Relaxed structures from a DFT study of an O vacancy near the interface of amorphous Al2O3 on amorphous InGa3Zn2O8

They can include metastable forms and reference structures, such as a clean host or a free molecule. Learned potentials proposed many of the starting structures, and made any amorphous part.

A periodic cell (Al52Ga30In10O157Zn20), relaxed in HSE06:
269
Lattice="11 0 0 0 11 0 0 0 25.3497" pbc="T T T"
Ga 8.364 3.946 0.203
O 7.843 9.363 0.22
O 0.278 9.901 0.268
In 2.538 3.912 0.397
Zn 7.51 0.307 0.704
Zn 3.587 0.667 0.689
O 5.575 7.21 0.671
Ga 9.576 9.097 0.905
Ga 5.539 5.264 0.98
Ga 3.462 7.36 1.011
O 3.681 5.48 1.124
O 8.93 5.506 1.132
O 5.787 3.213 1.2
In 10.97 6.199 1.221
O 1.519 7.72 1.176
O 9.022 2.877 1.558
O 0.355 0.989 1.722
O 2.988 2.31 1.662
Zn 10.968 2.878 1.656
O 3.312 10.087 1.749
Zn 1.454 9.702 1.876
O 8.98 10.545 2.118
O 6.287 0.392 2.231
O 0.736 4.506 2.341
O 9.878 7.813 2.307
Ga 6.07 2.15 2.631
Zn 8.287 6.462 2.742
O 5.974 5.563 2.819
O 3.925 7.807 2.824
Ga 10.294 0.378 3.117
O 7.222 8.015 3.135
Zn 8.747 3.747 3.214
Ga 2.872 2.033 3.447
Ga 5.598 7.317 3.471
Ga 3.858 9.842 3.479
In 7.288 10.024 3.479
O 0.408 9.861 3.58
O 4.68 2.594 3.88
O 7.342 2.552 3.889
O 0.954 6.755 3.943
Ga 10.724 8.116 3.932
Zn 4.79 4.634 3.978
O 2.931 0.369 4.123
Ga 1.269 4.829 4.074
O 10.051 1.851 4.24
O 8.736 5.296 4.268
Zn 2.797 7.155 4.439
O 5.434 9.688 4.421
O 1.774 2.949 4.545
O 3.093 5.207 4.71
O 8.656 10.72 4.896
Ga 8.336 1.573 5.133
O 2.974 8.963 5.092
Zn 1.627 10.424 5.126
O 5.086 7.175 5.285
Ga 5.477 2.495 5.596
O 9.973 8.065 5.572
O 5.94 4.29 5.683
Zn 10.823 2.809 5.848
O 0.518 4.67 5.798
O 6.649 1.152 5.961
Ga 4.625 8.881 6.049
In 7.91 4.995 6.169
O 8.815 2.877 6.444
Zn 10.786 6.385 6.44
In 2.439 3.854 6.505
Zn 4.857 5.796 6.638
In 9.177 9.638 6.662
O 0.556 10.411 6.662
O 4.083 2.484 6.8
O 4.604 10.491 7.083
O 1.339 7.255 7.218
O 7.15 9.238 7.248
Ga 6.389 10.906 7.305
O 1.123 2.398 7.419
O 9.287 5.778 7.417
O 6.483 5.993 7.684
Ga 0.88 8.897 7.711
O 3.398 5.185 7.81
O 4.375 8.098 7.864
O 8.944 0.272 8.02
Zn 1.623 0.49 8.001
In 8.333 2.238 8.449
Zn 2.801 7.008 8.442
Ga 4.575 2.067 8.527
O 10.187 8.971 8.517
O 6.286 1.297 8.593
In 6.311 7.885 8.803
O 2.184 9.606 8.765
Ga 3.998 9.903 8.816
O 3.396 0.839 9.17
Ga 0.637 2.673 9.232
Ga 6.116 4.899 9.166
Zn 9.302 5.108 9.197
O 7.63 4.002 9.264
O 9.949 3.22 9.473
O 4.815 3.578 9.503
O 0.422 0.823 9.6
Ga 9.8 10.909 9.702
O 5.62 9.75 9.786
O 1.791 3.916 9.87
Ga 3.447 4.774 9.918
Ga 9.634 7.924 9.939
O 5.15 6.214 10.013
O 7.919 7.301 9.97
O 10.434 6.333 10.26
Zn 6.592 0.415 10.391
O 2.602 6.53 10.358
O 8.445 1.077 10.453
Zn 2.487 0.71 10.897
O 9.794 9.49 10.998
In 0.959 5.361 11.256
O 3.289 9.902 11.431
In 9.207 2.671 11.643
Zn 7.662 6.354 11.705
Ga 4.221 6.655 11.724
O 5.571 1.063 11.909
O 3.624 4.876 11.911
O 10.928 3.68 12.04
O 8.149 4.539 12.116
O 5.921 7.168 12.318
Zn 4.917 10.279 12.312
Ga 1.11 1.262 12.706
Ga 2.215 9.12 12.683
O 10.236 1.094 12.827
Ga 9.825 9.086 12.816
O 8.432 7.859 12.975
O 0.554 8.233 12.956
O 3.369 7.698 13.119
Ga 6.175 1.966 13.347
O 0.916 5.536 13.345
O 8.015 2.187 13.585
Zn 4.093 4.227 13.6
Ga 6.722 8.179 13.613
O 5.968 3.741 13.686
O 6.266 9.991 13.728
O 1.657 10.603 13.658
Al 0.184 3.98 13.805
Al 7.836 4.125 13.798
O 1.287 2.584 13.97
Al 0.747 6.985 14.245
O 9.64 10.014 14.387
Ga 9.421 0.978 14.532
O 9.543 4.071 14.571
O 7.476 5.627 14.777
O 5.465 1.387 15.029
O 4.188 5.729 15.001
Al 3.719 7.514 14.959
O 5.797 7.604 15.149
O 10.32 7.231 15.223
O 3.401 9.304 15.219
Al 6.364 10.872 15.298
O 3.287 3.44 15.402
O 2.062 6.83 15.365
Al 1.995 10.402 15.356
Al 5.862 5.768 15.636
Al 1.459 2.482 15.749
Al 8.789 6.446 15.707
O 7.984 0.382 15.827
O 0.832 4.242 15.78
Al 2.519 5.1 15.811
Al 9.955 8.946 15.786
O 10.506 1.896 15.876
O 2.304 0.966 16.032
Al 4.768 2.718 16.102
O 8.32 8.189 16.105
O 0.592 9.616 16.151
Al 9.828 3.557 16.353
O 5.825 4.122 16.482
O 5.763 9.785 16.528
Al 6.652 8.204 16.767
O 8.13 2.857 16.943
O 9.023 5.168 16.927
Al 4.111 9.338 16.885
O 4.079 7.607 17.033
O 6.73 6.358 17.191
Al 8.012 1.181 17.434
Al 7.354 4.402 17.365
O 4.375 1.933 17.607
O 2.613 5.25 17.57
O 2.842 10.199 17.608
O 1.597 2.569 17.749
Al 2.726 1.045 17.899
Al 1.101 9.586 17.886
Al 2.887 6.914 18.132
O 10.389 3.479 18.179
O 6.605 0.59 18.332
O 1.469 7.922 18.283
O 10.301 9.096 18.332
O 9.428 0.816 18.441
Al 1.259 4.317 18.358
Al 10.984 1.812 18.518
O 6.924 8.516 18.495
O 0.946 0.233 18.61
O 0.2 5.719 18.627
Al 7.323 6.804 18.947
Al 9.542 5.04 18.967
Al 10.807 7.427 19.022
O 7.575 4.753 19.089
O 9.061 6.825 19.111
Al 5.213 1.535 19.168
Al 9.544 10.302 19.392
O 4.725 9.355 19.532
Al 6.443 10.016 19.462
O 3.467 0.941 19.628
O 3.546 6.759 19.746
O 6.031 2.879 20.127
O 1.98 4.242 20.07
O 6.033 6.424 20.104
O 0.54 1.933 20.244
O 8.049 10.164 20.239
Al 1.049 0.19 20.497
Al 6.213 4.674 20.524
O 5.742 0.434 20.611
Al 4.951 7.831 20.557
O 2.152 9.765 20.59
Al 3.848 10.478 20.646
O 9.864 4.68 20.695
O 0.243 7.484 20.735
Al 3.03 5.489 20.828
O 10.497 10.4 20.832
Al 1.397 3.037 21.247
O 4.451 4.58 21.387
O 6.315 8.708 21.407
Al 6.639 1.776 21.47
Al 1.79 8.162 21.536
Al 0.133 5.806 21.565
O 3.671 8.222 21.838
O 1.899 6.26 21.928
Al 7.694 9.604 21.877
O 8.313 2.344 21.96
O 7.251 4.866 22.032
Al 8.924 4.191 22.135
O 2.77 2.443 22.249
O 1.084 0.44 22.293
O 0.535 4.009 22.399
O 3.982 10.933 22.47
Al 10.701 10.205 22.616
Al 4.219 3.368 22.651
O 9.164 9.063 22.718
O 7.177 0.124 22.826
O 5.694 2.417 22.842
O 9.861 6.016 22.794
Al 2.565 0.826 23.049
O 0.898 8.852 23.042
Al 6.635 5.774 23.43
O 5.08 6.426 23.361
Al 8.52 1.396 23.467
Al 9.322 7.476 23.537
Al 4.269 7.93 23.45
Al 5.447 10.837 23.499
O 10.01 0.49 23.886
O 9.32 3.728 23.92
O 7.639 7.13 23.997
Al 0.085 3.968 24.061
O 5.478 9.154 24.059
O 4.112 3.484 24.408
O 2.969 8.044 24.635
O 2.16 0.544 24.702
Al 5.754 2.591 24.775
O 6.691 4.614 24.829
Al 1.136 8.403 24.779
O 5.171 0.854 24.913
O 7.562 1.916 24.87
O 0.959 5.152 25.011
O 10.337 7.717 24.976
Al 6.634 8.205 25.027
O 0.586 2.598 25.053
Al 0.447 0.759 25.218

A periodic cell (Al52Ga30In10O157Zn20), relaxed in HSE06:
269
Lattice="11 0 0 0 11 0 0 0 25.3497" pbc="T T T"
Ga 8.355 3.923 0.183
O 7.845 9.348 0.216
O 0.259 9.863 0.267
In 2.527 3.891 0.422
Zn 7.522 0.281 0.727
Zn 3.539 0.641 0.679
O 5.556 7.21 0.671
Ga 9.568 9.06 0.915
Ga 5.536 5.262 0.962
Ga 3.459 7.347 1.014
O 3.68 5.464 1.126
O 5.76 3.177 1.186
O 8.937 5.462 1.151
In 10.976 6.16 1.247
O 1.51 7.685 1.179
O 9.015 2.832 1.517
Zn 10.962 2.837 1.639
O 0.346 0.949 1.699
O 2.941 2.277 1.685
O 3.312 10.06 1.752
Zn 1.456 9.659 1.87
O 8.982 10.502 2.157
O 6.308 0.345 2.258
O 9.888 7.786 2.316
O 0.733 4.445 2.372
Ga 6.076 2.109 2.606
Zn 8.289 6.462 2.732
O 5.999 5.555 2.793
O 3.933 7.79 2.832
Ga 10.327 0.333 3.113
Zn 8.734 3.764 3.135
O 7.231 8.011 3.122
Ga 2.869 1.995 3.475
Ga 5.612 7.305 3.47
Ga 3.881 9.805 3.481
O 0.437 9.83 3.586
In 7.319 10.003 3.556
O 7.372 2.537 3.835
O 4.683 2.568 3.85
Zn 4.782 4.605 3.899
O 0.933 6.707 3.952
Ga 10.723 8.09 3.958
O 2.958 0.326 4.134
Ga 1.281 4.792 4.104
O 10.086 1.818 4.218
O 8.775 5.278 4.232
Zn 2.781 7.109 4.433
O 5.445 9.648 4.452
O 1.783 2.869 4.643
O 3.096 5.173 4.594
O 8.71 10.698 4.983
Ga 8.361 1.553 5.071
O 2.985 8.907 5.099
Zn 1.65 10.392 5.145
O 5.165 7.151 5.296
Ga 5.502 2.483 5.546
O 6.008 4.26 5.596
O 10.043 8.09 5.616
Zn 10.83 2.814 5.8
O 6.651 1.108 5.852
O 0.56 4.628 5.862
In 7.944 4.978 6.116
Ga 4.597 8.803 6.082
O 8.84 2.827 6.415
Zn 10.88 6.433 6.514
In 2.451 3.774 6.579
Zn 4.958 5.72 6.57
O 0.677 10.394 6.732
O 4.147 2.426 6.785
In 9.404 9.73 6.808
O 4.631 10.414 7.104
O 1.541 7.19 7.232
Ga 6.388 10.879 7.192
O 9.322 5.734 7.349
O 7.351 9.349 7.377
O 3.532 5.109 7.64
O 1.228 2.334 7.747
Ga 1.071 8.832 7.743
O 6.515 5.853 7.759
O 4.469 8.063 7.934
Zn 1.813 0.518 8.13
O 9.445 0.376 8.29
In 8.442 2.242 8.411
O 10.356 8.711 8.407
O 6.428 1.282 8.49
Ga 4.693 2.067 8.496
Zn 2.981 6.729 8.51
In 6.449 7.846 8.778
O 2.229 9.726 8.819
Ga 4.069 9.866 8.905
O 3.64 0.799 9.244
Zn 9.271 5.298 9.175
Ga 6.014 4.854 9.289
O 9.981 3.371 9.393
Ga 0.663 2.75 9.515
O 7.61 3.95 9.488
O 4.788 3.499 9.629
O 8.117 7.282 9.886
O 5.717 9.692 9.869
Ga 9.809 7.987 9.975
Ga 9.876 0.166 10.115
O 1.815 3.989 10.17
O 5.543 6.326 10.245
Zn 6.632 0.421 10.324
O 10.584 6.356 10.258
O 2.752 7.042 10.424
O 0.49 1.115 10.515
O 8.38 1.256 10.521
Ga 3.41 3.389 11.01
O 9.863 9.541 10.995
In 1.311 5.756 11.192
Zn 3.558 0.987 11.342
In 8.762 3.177 11.308
O 3.449 10.044 11.489
Ga 4.248 6.774 11.585
Zn 7.526 6.676 11.661
O 5.586 0.903 11.888
O 3.549 4.996 12.02
Zn 5.287 9.717 12.046
O 10.577 3.14 12.198
O 8.006 4.862 12.214
O 5.846 7.748 12.298
Ga 0.499 1.391 12.534
Ga 2.246 9.203 12.574
O 9.958 0.43 12.871
Ga 9.855 9.418 12.947
O 3.294 7.693 13.047
O 8.486 8.027 12.977
O 0.546 8.367 12.984
O 0.602 5.53 13.136
Ga 6.162 1.87 13.329
O 1.607 10.808 13.369
O 7.982 2.251 13.578
O 5.901 3.675 13.56
Zn 4.092 4.254 13.685
O 1.2 2.527 13.832
Al 0.021 3.95 13.763
Al 7.712 4.159 13.816
Ga 6.87 8.297 13.807
O 6.394 10.086 13.803
Al 0.603 6.987 14.132
Ga 9.245 0.869 14.608
O 9.42 4.24 14.62
O 9.51 9.942 14.725
O 7.327 5.624 14.82
Al 3.591 7.516 14.856
O 5.373 1.407 15.018
O 4.124 5.744 15.01
O 3.279 9.353 15.075
Al 1.866 10.476 15.09
O 1.961 6.757 15.19
O 5.735 7.631 15.159
O 10.3 7.185 15.283
Al 6.274 10.911 15.346
O 3.204 3.427 15.376
Al 1.402 2.47 15.631
O 0.779 4.22 15.634
Al 8.777 6.345 15.626
Al 5.756 5.822 15.703
O 10.389 1.94 15.759
Al 2.424 5.099 15.763
O 7.845 0.472 15.891
O 2.208 0.938 15.966
Al 9.935 8.853 16.041
Al 4.691 2.716 16.092
O 8.226 8.045 16.108
O 0.662 9.576 16.051
Al 9.701 3.555 16.35
O 5.732 4.121 16.467
O 5.679 9.781 16.535
Al 4.001 9.363 16.719
Al 6.583 8.19 16.785
O 3.901 7.639 16.92
O 8.037 2.891 16.991
O 8.918 5.177 16.971
O 6.545 6.344 17.279
Al 7.239 4.437 17.389
Al 7.922 1.224 17.486
O 2.504 5.267 17.517
O 4.304 1.937 17.598
O 2.877 10.224 17.636
O 1.531 2.555 17.692
Al 1.155 9.61 17.759
Al 2.677 1.044 17.855
O 10.344 3.471 18.139
Al 2.807 6.927 18.099
O 10.171 9.08 18.079
Al 1.192 4.303 18.338
O 1.389 7.95 18.257
O 6.524 0.601 18.351
O 9.378 0.82 18.415
Al 10.943 1.802 18.491
O 6.877 8.529 18.499
O 0.885 0.198 18.555
O 0.132 5.715 18.591
Al 9.466 5.049 18.942
Al 7.257 6.815 18.971
Al 10.751 7.42 18.974
O 7.509 4.766 19.114
O 9.004 6.845 19.122
Al 5.134 1.545 19.177
Al 9.496 10.267 19.303
Al 6.386 10.027 19.456
O 3.395 0.954 19.628
O 4.695 9.347 19.585
O 3.488 6.749 19.7
O 1.932 4.219 20.034
O 5.974 2.883 20.125
O 5.979 6.429 20.142
O 0.508 1.903 20.205
O 8.016 10.156 20.207
Al 1.021 0.152 20.444
Al 6.164 4.676 20.539
O 5.686 0.443 20.619
Al 4.91 7.833 20.579
O 2.135 9.743 20.581
Al 3.81 10.489 20.638
O 9.819 4.665 20.662
O 0.203 7.487 20.683
O 10.482 10.315 20.737
Al 2.981 5.476 20.79
Al 1.354 3.012 21.221
O 4.392 4.573 21.385
O 6.287 8.686 21.441
Al 6.594 1.781 21.466
Al 0.076 5.803 21.52
Al 1.757 8.14 21.512
O 1.836 6.236 21.884
O 3.626 8.157 21.85
Al 7.67 9.59 21.854
O 8.276 2.325 21.956
O 7.218 4.848 22.036
Al 8.899 4.18 22.125
O 1.033 0.411 22.243
O 2.723 2.425 22.241
O 0.48 3.979 22.372
O 3.938 10.908 22.463
Al 10.67 10.166 22.561
Al 4.169 3.359 22.654
O 9.141 9.045 22.687
O 7.142 0.1 22.813
O 5.652 2.413 22.84
O 9.819 6.015 22.754
Al 2.511 0.797 23.022
O 0.865 8.822 23.022
Al 8.479 1.348 23.45
Al 6.619 5.763 23.436
O 5.055 6.393 23.388
Al 9.301 7.465 23.528
Al 4.245 7.897 23.458
Al 5.409 10.81 23.49
O 9.98 0.45 23.854
O 9.301 3.732 23.907
Al 0.072 3.931 24.048
O 7.62 7.122 24.002
O 5.445 9.134 24.065
O 4.076 3.459 24.413
O 2.94 8.02 24.635
O 2.122 0.502 24.676
Al 5.719 2.553 24.771
O 6.684 4.61 24.839
Al 1.108 8.371 24.768
O 5.128 0.827 24.905
O 7.532 1.877 24.857
O 0.555 2.554 25.032
O 0.941 5.107 25.021
O 10.321 7.678 24.971
Al 6.618 8.204 25.027
Al 0.413 0.718 25.197
